Relaxed structures: Pm-3m NiAl(110) on R-3m RbLuO2(10-14)

9 cells of NiAl(110) on 4 of RbLuO2(10-14), with [001] along [3-2-1-1]; the film is strained by +1.4% and −3.8% in the plane and +1.7% along its normal. The learned potential PET-MAD placed the film on the substrate, for up to three pairs of terminations. DFT then relaxed up to 6 Å on each side of the interface, with the rest of the substrate held and the rest of the film rigid, and the same atoms of each slab alone.

The interface (54 Al, 32 Lu, 54 Ni, 64 O and 32 Rb atoms), relaxed in r2SCAN+rVV10:
236
Lattice="3.3664 7.5262 0 -10.0993 7.5262 0 0 0 44.8" pbc="T T F"
Rb -5.045 4.44 6.622
Rb -1.678 4.44 6.622
Rb 1.688 4.44 6.622
Rb -5.045 11.966 6.622
O -6.734 6.816 6.955
O -3.368 6.816 6.955
O -0.002 6.816 6.955
O -6.734 14.342 6.955
Lu -8.418 8.162 7.246
Lu -5.051 8.162 7.246
Lu -1.685 8.162 7.246
Lu 1.682 8.162 7.246
O 0.001 2.181 7.344
O -6.732 9.707 7.344
O -3.366 9.707 7.344
O 0.001 9.707 7.344
O -8.416 8.315 9.372
O -5.05 8.315 9.372
O -1.683 8.315 9.372
O 1.683 8.315 9.372
Lu -0.001 2.297 9.566
Rb -6.731 5.937 9.557
Rb -3.365 5.937 9.557
Rb 0.002 5.937 9.557
Lu -6.734 9.823 9.566
Lu -3.367 9.823 9.566
Lu -0.001 9.823 9.566
Rb -6.731 13.463 9.557
O -1.683 3.724 9.847
O -8.416 11.25 9.847
O -5.049 11.25 9.847
O -1.683 11.25 9.847
O 0 2.307 11.845
O -6.733 9.833 11.845
O -3.366 9.833 11.845
O 0 9.833 11.845
Lu -1.683 3.76 12.103
Lu 1.683 3.76 12.103
Rb -8.416 7.523 12.103
Rb -5.05 7.523 12.103
Rb -1.683 7.523 12.103
Rb 1.683 7.523 12.103
Lu -5.05 11.287 12.103
Lu -1.683 11.287 12.103
O -6.733 5.214 12.361
O -3.366 5.214 12.361
O 0 5.214 12.361
O -6.733 12.74 12.361
O -5.05 3.813 14.341
O -1.683 3.813 14.341
O 1.683 3.813 14.341
O -5.05 11.339 14.341
Rb 0 1.503 14.599
Lu -6.733 5.266 14.599
Lu -3.366 5.266 14.599
Lu 0 5.266 14.599
Rb -6.733 9.029 14.599
Rb -3.366 9.029 14.599
Rb 0 9.029 14.599
Lu -6.733 12.792 14.599
O -8.416 6.72 14.858
O -5.05 6.72 14.858
O -1.683 6.72 14.858
O 1.683 6.719 14.858
O -6.733 5.318 16.838
O -3.366 5.318 16.838
O 0 5.318 16.838
O -6.733 12.845 16.838
Rb -1.683 3.009 17.096
Lu -8.416 6.772 17.096
Lu -5.05 6.772 17.096
Lu -1.683 6.772 17.096
Lu 1.683 6.772 17.096
Rb -8.416 10.535 17.096
Rb -5.05 10.535 17.096
Rb -1.683 10.535 17.096
O 0 0.699 17.354
O -6.733 8.225 17.354
O -3.366 8.225 17.354
O 0 8.225 17.354
O -8.416 6.824 19.334
O -5.05 6.824 19.334
O -1.683 6.824 19.334
O 1.683 6.824 19.334
Lu 0 0.751 19.592
Rb -3.366 4.515 19.592
Rb 0 4.515 19.592
Lu -6.733 8.278 19.592
Lu -3.366 8.278 19.592
Lu 0 8.278 19.592
Rb -6.733 12.041 19.592
Rb -3.366 12.041 19.592
O -1.683 2.205 19.851
O -8.416 9.731 19.851
O -5.05 9.731 19.851
O -1.683 9.731 19.851
O 0.019 0.798 21.814
O -6.713 8.327 21.838
O -3.389 8.333 21.825
O -0.004 8.329 21.811
Lu -1.671 2.208 22.064
Rb -1.667 6.041 22.087
Rb 1.674 6.077 22.075
Lu -1.678 9.733 22.099
Lu -8.414 9.763 22.064
Lu -5.051 9.774 22.088
Rb -5.026 6.06 22.166
Rb -5.062 13.618 22.234
O 0.004 3.679 22.296
O -3.393 3.674 22.394
O -6.705 11.258 22.358
O -3.356 11.279 22.484
O -8.383 9.854 24.249
O -1.625 2.247 24.253
O -1.731 9.723 24.26
O -5.079 9.861 24.281
Lu 0.014 3.803 24.434
Lu -3.237 3.601 24.535
Lu -6.833 11.306 24.5
O -1.718 5.073 24.58
O 1.675 5.159 24.568
Lu -3.369 11.076 24.618
Rb -0.038 0.141 24.828
Rb -3.316 7.452 24.825
Rb -0.025 7.498 24.841
Rb -6.663 7.711 24.803
O -5.028 12.708 25.206
O -4.965 4.693 25.449
Al -5.072 13.07 26.976
Al -4.87 4.283 27.199
Al -1.039 2.415 27.856
Al 0.075 4.95 27.903
Al -2.526 9.172 27.919
Al -6.263 10.77 27.948
Ni -2.414 4.507 28.001
Al -3.678 6.63 28.037
Al 1.202 7.463 27.998
Ni -9.807 7.765 28.008
Al -7.438 8.242 27.989
Ni -0.125 9.634 27.998
Ni -8.717 10.371 27.962
Ni -7.514 12.888 27.966
Ni -6.164 6.186 28.079
Ni -1.234 7.053 28.062
Ni -4.979 8.694 28.058
Ni -3.816 11.233 28.054
Ni -1.598 1.196 30.033
Al -2.909 3.276 29.998
Ni -0.485 3.684 30.005
Ni -4.25 5.328 30.009
Al -1.802 5.77 29.998
Ni 0.628 6.186 30.029
Al -5.54 7.448 30.031
Al -0.662 8.309 29.998
Al -9.281 9.12 29.965
Ni -6.849 9.541 30.032
Al -4.409 9.963 30.017
Ni -1.968 10.4 30.016
Al -8.152 11.633 29.956
Ni -5.709 12.063 30.008
Al -3.3 12.469 30.024
Al -7.037 14.127 29.994
Ni -7.985 7.021 30.059
Ni -3.092 7.888 30.05
Ni -2.362 4.529 32.044
Ni -1.245 7.04 32.038
Ni -9.835 7.871 32.027
Ni -4.969 8.709 32.05
Ni -0.115 9.549 32.04
Ni -8.707 10.375 32.018
Ni -7.602 12.881 32.026
Al -1.043 2.438 32.064
Al -4.789 4.109 32.067
Al 0.071 4.94 32.059
Ni -6.105 6.197 32.054
Al -3.672 6.61 32.055
Al 1.194 7.454 32.062
Al -7.407 8.287 32.067
Al -2.539 9.136 32.065
Al -6.282 10.803 32.054
Ni -3.853 11.215 32.053
Al -5.171 13.301 32.072
Al -2.918 3.271 34.101
Ni -0.487 3.689 34.111
Ni -4.228 5.362 34.111
Al -1.796 5.78 34.101
Ni 0.635 6.198 34.111
Ni -7.968 7.034 34.111
Al -5.537 7.452 34.101
Ni -3.106 7.871 34.111
Al -0.674 8.289 34.101
Ni 1.757 8.707 34.111
Al -9.277 9.125 34.101
Ni -6.846 9.543 34.111
Al -4.415 9.961 34.101
Ni -1.983 10.379 34.111
Al -8.155 11.634 34.101
Ni -5.724 12.052 34.111
Al -3.292 12.47 34.101
Al -7.033 14.142 34.101
Ni -2.356 4.525 36.113
Ni -6.097 6.197 36.113
Ni -1.234 7.033 36.113
Ni -9.837 7.87 36.113
Ni -4.975 8.706 36.113
Ni -0.112 9.542 36.113
Ni -8.715 10.378 36.113
Ni -3.853 11.215 36.113
Ni -7.593 12.887 36.113
Al -1.047 2.435 36.163
Al -4.788 4.107 36.163
Al 0.075 4.943 36.163
Al -3.666 6.616 36.163
Al 1.197 7.452 36.163
Al -7.406 8.288 36.163
Al -2.543 9.124 36.163
Al -6.284 10.797 36.163
Al -5.162 13.306 36.163
Ni -0.486 3.689 38.125
Ni -4.226 5.362 38.125
Ni 0.636 6.198 38.125
Ni -7.967 7.034 38.125
Ni -3.104 7.87 38.125
Ni 1.758 8.707 38.125
Ni -6.845 9.543 38.125
Ni -1.982 10.379 38.125
Ni -5.723 12.051 38.125
Al -2.917 3.273 38.262
Al -1.795 5.781 38.262
Al -5.535 7.454 38.262
Al -0.673 8.29 38.262
Al -9.276 9.127 38.262
Al -4.413 9.963 38.262
Al -8.154 11.635 38.262
Al -3.291 12.471 38.262
Al -7.032 14.144 38.262

The strained slab of Pm-3m NiAl(110) alone (54 Al and 54 Ni atoms), relaxed in r2SCAN+rVV10:
108
Lattice="3.3664 7.5262 0 -10.0993 7.5262 0 0 0 24" pbc="T T F"
Al -1.029 2.428 6.773
Al -4.769 4.101 6.773
Al 0.093 4.937 6.773
Al -3.647 6.61 6.773
Al 1.216 7.446 6.773
Al -7.388 8.282 6.773
Al -2.525 9.118 6.773
Al -6.265 10.791 6.773
Al -5.143 13.299 6.773
Ni -2.338 4.519 6.969
Ni -6.078 6.191 6.969
Ni -1.216 7.028 6.969
Ni -9.819 7.864 6.969
Ni -4.956 8.7 6.969
Ni -0.094 9.536 6.969
Ni -8.697 10.373 6.969
Ni -3.834 11.209 6.969
Ni -7.575 12.881 6.969
Al -2.898 3.264 8.925
Ni -0.467 3.682 8.925
Ni -4.208 5.355 8.925
Al -1.776 5.773 8.925
Ni 0.655 6.191 8.925
Ni -7.948 7.027 8.925
Al -5.517 7.446 8.925
Ni -3.086 7.864 8.925
Al -0.654 8.282 8.925
Ni 1.777 8.7 8.925
Al -9.257 9.118 8.925
Ni -6.826 9.536 8.925
Al -4.395 9.954 8.925
Ni -1.963 10.372 8.925
Al -8.135 11.627 8.925
Ni -5.704 12.045 8.925
Al -3.272 12.463 8.925
Al -7.013 14.135 8.925
Al -1.027 2.428 10.974
Al -4.768 4.1 10.974
Ni -2.337 4.518 10.96
Al 0.095 4.936 10.974
Ni -6.077 6.191 10.961
Al -3.646 6.609 10.974
Ni -1.214 7.027 10.96
Al 1.217 7.445 10.974
Ni -9.818 7.863 10.96
Al -7.386 8.281 10.974
Ni -4.955 8.7 10.96
Al -2.524 9.118 10.974
Ni -0.092 9.536 10.96
Ni -8.695 10.372 10.96
Al -6.264 10.79 10.974
Ni -3.833 11.208 10.96
Ni -7.573 12.881 10.96
Al -5.142 13.299 10.974
Al -2.897 3.264 13.018
Ni -0.466 3.682 13.028
Ni -4.206 5.354 13.028
Al -1.775 5.772 13.018
Ni 0.657 6.19 13.028
Ni -7.947 7.027 13.028
Al -5.515 7.445 13.018
Ni -3.084 7.863 13.028
Al -0.653 8.281 13.018
Ni 1.779 8.699 13.028
Al -9.256 9.117 13.018
Ni -6.824 9.535 13.028
Al -4.393 9.954 13.018
Ni -1.962 10.372 13.028
Al -8.134 11.626 13.018
Ni -5.702 12.044 13.028
Al -3.271 12.462 13.018
Al -7.011 14.135 13.018
Ni -2.335 4.517 15.03
Ni -6.075 6.189 15.03
Ni -1.213 7.026 15.03
Ni -9.816 7.862 15.03
Ni -4.953 8.698 15.03
Ni -0.09 9.534 15.03
Ni -8.694 10.371 15.03
Ni -3.831 11.207 15.03
Ni -7.571 12.879 15.03
Al -1.026 2.427 15.08
Al -4.766 4.099 15.08
Al 0.096 4.936 15.08
Al -3.644 6.608 15.08
Al 1.219 7.444 15.08
Al -7.384 8.281 15.08
Al -2.522 9.117 15.08
Al -6.262 10.789 15.08
Al -5.14 13.298 15.08
Ni -0.464 3.681 17.042
Ni -4.205 5.354 17.042
Ni 0.658 6.19 17.042
Ni -7.945 7.026 17.042
Ni -3.083 7.862 17.042
Ni 1.78 8.699 17.042
Ni -6.823 9.535 17.042
Ni -1.96 10.371 17.042
Ni -5.701 12.044 17.042
Al -2.896 3.265 17.179
Al -1.773 5.774 17.179
Al -5.514 7.446 17.179
Al -0.651 8.283 17.179
Al -9.254 9.119 17.179
Al -4.392 9.955 17.179
Al -8.132 11.628 17.179
Al -3.269 12.464 17.179
Al -7.01 14.136 17.179
